Relaxed structures: R-3m LiRhO2(10-14) on P42/mnm TiO2(100)

3 cells of LiRhO2(10-14) on 4 of TiO2(100), with [20-2-1] along [001]; the film is strained by +1.5% and +0.8% in the plane and −0.9% along its normal. The learned potential PET-MAD placed the film on the substrate, for up to three pairs of terminations. DFT then relaxed up to 6 Å on each side of the interface, with the rest of the substrate held and the rest of the film rigid, and the same atoms of each slab alone.

The interface (27 Li, 118 O, 27 Rh and 32 Ti atoms), relaxed in r2SCAN+rVV10:
204
Lattice="5.9148 0 0 0 9.175 0 0 0 50.4" pbc="T T F"
O 2.956 1.715 7.005
O 5.913 1.715 7.005
O 2.956 6.302 7.005
O 5.913 6.302 7.005
Ti 1.475 2.211 7.98
Ti 4.433 2.211 7.98
Ti 1.475 6.798 7.98
Ti 4.433 6.798 7.98
O 0.003 3.413 8.762
O 2.96 3.413 8.762
O 0.003 8 8.762
O 2.96 8 8.762
O 1.48 1.005 9.349
O 4.437 1.005 9.349
O 1.48 5.592 9.349
O 4.437 5.592 9.349
Ti 2.948 4.555 10.222
Ti 5.905 4.555 10.222
Ti 2.948 9.142 10.222
Ti 5.905 9.142 10.222
O 1.478 3.74 11.117
O 4.436 3.74 11.117
O 1.478 8.327 11.117
O 4.436 8.327 11.117
O 0.001 1.45 11.631
O 2.958 1.45 11.631
O 0.001 6.037 11.631
O 2.958 6.037 11.631
Ti 1.479 2.294 12.536
Ti 4.436 2.294 12.536
Ti 1.479 6.881 12.536
Ti 4.436 6.881 12.536
O 0 3.192 13.434
O 2.957 3.192 13.434
O 0 7.779 13.434
O 2.957 7.779 13.434
O 1.479 0.898 13.931
O 4.436 0.898 13.931
O 1.479 5.485 13.931
O 4.436 5.485 13.931
Ti 0 0 14.829
Ti 2.957 0 14.829
Ti 0 4.588 14.829
Ti 2.957 4.588 14.829
O 1.479 3.689 15.727
O 4.436 3.689 15.727
O 1.479 8.277 15.727
O 4.436 8.277 15.727
O 0 1.396 16.225
O 2.957 1.396 16.225
O 0 5.983 16.225
O 2.957 5.983 16.225
Ti 1.479 2.294 17.123
Ti 4.436 2.294 17.123
Ti 1.479 6.881 17.123
Ti 4.436 6.881 17.123
O 0 3.192 18.021
O 2.957 3.192 18.021
O 0 7.779 18.021
O 2.957 7.779 18.021
O 1.479 0.898 18.519
O 4.436 0.898 18.519
O 1.479 5.485 18.519
O 4.436 5.485 18.519
Ti 0 0 19.417
Ti 2.957 0 19.417
Ti 0 4.588 19.417
Ti 2.957 4.588 19.417
O 1.48 3.726 20.256
O 4.435 3.733 20.261
O 1.487 8.279 20.342
O 4.43 8.259 20.35
O 2.97 1.441 20.773
O 5.913 1.423 20.769
O 0.004 5.963 20.945
O 2.955 5.967 20.939
Ti 4.479 2.288 21.599
Ti 1.607 2.401 21.732
Ti 1.486 6.807 21.84
Ti 4.431 6.822 21.777
O 0.007 3.368 22.424
O 2.976 3.319 22.508
O 2.968 7.874 22.669
O 5.91 7.858 22.658
O 1.473 1.112 23.093
O 4.454 1.122 23.079
O 1.488 5.675 23.37
O 4.421 5.658 23.369
Ti 5.907 0.044 23.859
Ti 2.994 0.053 23.896
Ti 5.889 4.403 23.899
Ti 3.002 4.518 24.324
O 1.429 3.481 24.69
O 4.506 3.537 24.751
O 1.49 8.733 24.915
O 4.456 8.796 24.951
O 2.892 5.027 26.164
Li 4.43 2.924 26.603
Rh 1.522 3.317 26.672
O 0.131 4.851 26.72
Rh 1.488 6.429 26.708
Rh 1.501 0.203 26.835
O 2.866 1.73 26.768
Li 4.317 6.557 26.835
Li 4.233 0.119 26.856
O 0.173 1.827 26.854
O 0.118 7.87 26.977
O 2.817 7.889 27.02
O 1.356 3.33 28.748
O 1.344 6.286 28.703
Li 2.884 1.84 28.791
Rh 5.848 4.833 28.786
O 4.536 0.234 28.944
O 1.351 0.307 28.864
Rh 5.869 1.801 28.864
O 4.455 3.322 28.888
O 4.493 6.374 28.906
Li 2.89 7.907 28.944
Rh 5.897 7.888 28.938
Li 2.826 4.777 28.965
O 5.648 1.788 30.931
Li 1.278 3.312 30.949
Rh 4.263 3.313 30.939
O 5.662 4.836 30.872
Li 1.309 0.301 30.961
Rh 4.269 0.254 30.965
O 2.879 1.789 30.988
O 2.864 4.839 30.978
Li 1.237 6.354 31.038
Rh 4.266 6.362 30.95
O 2.878 7.888 30.99
O 5.646 7.89 30.999
O 4.054 0.253 32.999
Rh 2.665 1.781 33.031
Li 5.622 1.783 33.031
O 4.054 3.311 32.999
Rh 2.665 4.84 33.031
Li 5.622 4.841 33.031
O 4.054 6.369 32.999
Rh 2.665 7.898 33.031
Li 5.622 7.899 33.031
O 1.272 0.251 33.061
O 1.272 3.31 33.061
O 1.272 6.368 33.061
Rh 1.062 0.252 35.112
Li 4.019 0.254 35.112
O 2.451 1.782 35.079
O 5.584 1.781 35.141
Rh 1.062 3.31 35.112
Li 4.019 3.312 35.112
O 2.451 4.84 35.079
O 5.584 4.839 35.141
Rh 1.062 6.369 35.112
Li 4.019 6.37 35.112
O 2.451 7.899 35.079
O 5.584 7.897 35.141
O 0.848 0.253 37.16
O 3.981 0.251 37.222
Li 2.416 1.783 37.192
Rh 5.373 1.781 37.192
O 0.848 3.311 37.16
O 3.981 3.31 37.222
Li 2.416 4.841 37.192
Rh 5.373 4.84 37.192
O 0.848 6.369 37.16
O 3.981 6.368 37.222
Li 2.416 7.899 37.192
Rh 5.373 7.898 37.192
Li 0.836 0.252 39.202
O 5.167 1.779 39.245
Li 0.836 3.31 39.202
O 5.167 4.838 39.245
Li 0.836 6.368 39.202
O 5.167 7.896 39.245
Rh 3.771 0.251 39.261
O 2.38 1.779 39.255
Rh 3.771 3.309 39.261
O 2.38 4.837 39.255
Rh 3.771 6.367 39.261
O 2.38 7.895 39.255
O 3.538 0.248 41.295
Rh 2.157 1.778 41.34
O 3.538 3.307 41.295
Rh 2.157 4.836 41.34
O 3.538 6.365 41.295
Rh 2.157 7.894 41.34
O 0.784 0.246 41.439
Li 5.091 1.784 41.372
O 0.784 3.304 41.439
Li 5.091 4.842 41.372
O 0.784 6.362 41.439
Li 5.091 7.9 41.372
Rh 0.574 0.246 43.415
Li 3.699 0.262 43.362
O 1.99 1.772 43.37
O 5.142 1.775 43.358
Rh 0.574 3.304 43.415
Li 3.699 3.321 43.362
O 1.99 4.83 43.37
O 5.142 4.833 43.358
Rh 0.574 6.363 43.415
Li 3.699 6.379 43.362
O 1.99 7.889 43.37
O 5.142 7.891 43.358

The strained slab of R-3m LiRhO2(10-14) alone (27 Li, 54 O and 27 Rh atoms), relaxed in r2SCAN+rVV10:
108
Lattice="5.9148 0 0 0 9.175 0 0 0 30.24" pbc="T T F"
Rh 1.586 0.25 6.796
O 0.155 1.777 6.848
O 2.915 1.779 6.836
Rh 1.586 3.308 6.796
O 0.155 4.836 6.848
O 2.915 4.837 6.836
Rh 1.586 6.366 6.796
O 0.155 7.894 6.848
O 2.915 7.896 6.836
Li 4.369 0.281 6.864
Li 4.369 3.339 6.864
Li 4.369 6.397 6.864
O 1.346 0.251 8.762
Li 2.956 1.789 8.844
O 1.346 3.309 8.762
Li 2.957 4.847 8.843
O 1.346 6.367 8.762
Li 2.956 7.906 8.844
O 4.522 0.251 8.929
Rh 5.895 1.78 8.866
O 4.522 3.309 8.929
Rh 5.895 4.839 8.866
O 4.522 6.368 8.929
Rh 5.895 7.897 8.866
Li 1.286 0.257 11.016
Rh 4.284 0.252 10.962
O 2.891 1.781 10.987
O 5.672 1.781 10.951
Li 1.286 3.315 11.016
Rh 4.284 3.311 10.962
O 2.891 4.84 10.987
O 5.672 4.84 10.951
Li 1.286 6.374 11.015
Rh 4.284 6.369 10.962
O 2.89 7.898 10.987
O 5.672 7.898 10.951
O 4.071 0.253 13.006
Rh 2.682 1.782 13.038
Li 5.639 1.783 13.038
O 4.071 3.312 13.006
Rh 2.682 4.84 13.038
Li 5.639 4.841 13.038
O 4.071 6.37 13.006
Rh 2.682 7.898 13.038
Li 5.639 7.9 13.038
O 1.289 0.252 13.068
O 1.289 3.31 13.068
O 1.289 6.369 13.068
Rh 1.079 0.253 15.118
Li 4.036 0.254 15.118
O 2.468 1.782 15.086
O 5.601 1.781 15.148
Rh 1.079 3.311 15.118
Li 4.036 3.312 15.118
O 2.468 4.841 15.086
O 5.601 4.839 15.148
Rh 1.079 6.369 15.118
Li 4.036 6.371 15.118
O 2.468 7.899 15.086
O 5.601 7.898 15.148
O 0.865 0.253 17.167
O 3.998 0.252 17.229
Li 2.433 1.783 17.199
Rh 5.39 1.782 17.199
O 0.865 3.312 17.167
O 3.998 3.31 17.229
Li 2.433 4.841 17.199
Rh 5.39 4.84 17.199
O 0.865 6.37 17.167
O 3.998 6.369 17.229
Li 2.433 7.9 17.199
Rh 5.39 7.898 17.199
Li 0.853 0.252 19.209
Li 0.853 3.311 19.209
Li 0.853 6.369 19.209
Rh 3.788 0.251 19.268
O 2.397 1.779 19.261
O 5.184 1.78 19.252
Rh 3.788 3.309 19.268
O 2.397 4.838 19.261
O 5.184 4.838 19.252
Rh 3.788 6.368 19.268
O 2.397 7.896 19.261
O 5.184 7.896 19.252
O 3.555 0.249 21.302
Rh 2.174 1.778 21.346
O 3.555 3.307 21.302
Rh 2.174 4.837 21.346
O 3.555 6.365 21.302
Rh 2.174 7.895 21.346
O 0.801 0.246 21.446
Li 5.108 1.784 21.378
O 0.801 3.304 21.446
Li 5.108 4.843 21.378
O 0.801 6.363 21.446
Li 5.108 7.901 21.378
Rh 0.591 0.247 23.422
Li 3.716 0.263 23.369
O 2.007 1.773 23.376
O 5.159 1.775 23.365
Rh 0.591 3.305 23.422
Li 3.716 3.321 23.369
O 2.007 4.831 23.376
O 5.159 4.833 23.365
Rh 0.591 6.363 23.422
Li 3.716 6.379 23.369
O 2.007 7.889 23.376
O 5.159 7.892 23.365
